Relaxed point defects in NaLiBe3O4 (I41/a)

Each is one defect in a periodic cell, named by the atoms that it adds and removes. Nearby atoms may have rearranged, and its site needn't be the most stable one. Unless it was free, the lattice is the bulk crystal's, which may come from another functional.

One O vacancy (Be24Li8Na8O31), relaxed in r2SCAN:
71
Lattice="4.9663 4.9663 -5.7333 4.9663 4.9663 5.7333 4.9663 -4.9663 5.7333" pbc="T T T"
Li 4.841 3.895 -3.608
O 6.676 6.659 -2.326
Be 3.3 2.261 -2.15
Be 6.633 2.702 -2.147
O 5.77 4.058 -2
O 6.542 1.687 -0.857
O 3.377 3.294 -0.882
Na 7.534 4.855 -0.778
Be 5.186 0.822 -0.71
Be 8.228 2.097 -0.652
Be 4.738 4.147 -0.712
O 8.406 8.01 -0.673
O 9.141 0.767 -0.533
O 9.151 5.74 0.541
Na 7.493 -0.114 0.741
Be 10.173 0.868 0.748
Li 3.582 2.392 0.74
Li 6.337 2.697 0.74
O 8.403 3.053 0.676
Be 9.683 4.102 0.745
Be 8.238 7.063 0.662
O 4.511 0.839 0.788
O 5.771 -0.901 1.993
Na 2.608 0.06 2.109
Be 8.304 2.242 2.118
Be 11.545 2.727 2.123
Li 10.055 6.031 2.13
O 11.572 7.001 2.079
O 8.297 7.881 2.077
Be 5.343 0.799 2.197
O 9.365 0.959 2.198
O 10.489 4.005 2.193
Be 4.572 4.19 2.196
Na 7.356 4.954 2.166
O 6.67 1.71 2.311
O 8.219 3.266 3.411
Be 10.322 0.775 3.529
O 4.403 0.961 3.541
O 5.522 4.005 3.543
Be 9.549 4.172 3.533
Li 4.851 -1.079 3.601
Na 7.566 0.059 3.601
Be 3.351 2.241 3.611
Be 6.578 2.734 3.606
Na 12.283 4.912 3.615
O 6.596 -2.92 3.654
O 3.339 -2.066 3.652
O 9.127 5.869 3.741
O 10.368 4.115 4.947
O 9.506 0.822 4.964
Be 5.215 0.865 4.988
Li 8.525 2.349 4.997
Li 11.349 2.601 4.997
Be 4.716 4.098 4.993
Na 7.399 5.096 5.007
Be 6.656 -2.1 5.072
O 6.492 1.917 5.053
O 5.748 -0.771 5.193
O 5.754 4.191 6.275
O 6.482 -3.044 6.41
Be 6.661 2.86 6.394
Na 7.401 0.112 6.469
Be 10.175 0.782 6.452
Be 9.707 4.143 6.452
O 11.513 1.675 6.606
O 8.355 3.272 6.607
O 9.143 0.871 7.719
Be 8.269 2.246 7.879
Be 11.596 2.708 7.882
O 8.211 -1.69 8.068
Li 10.051 1.062 9.342
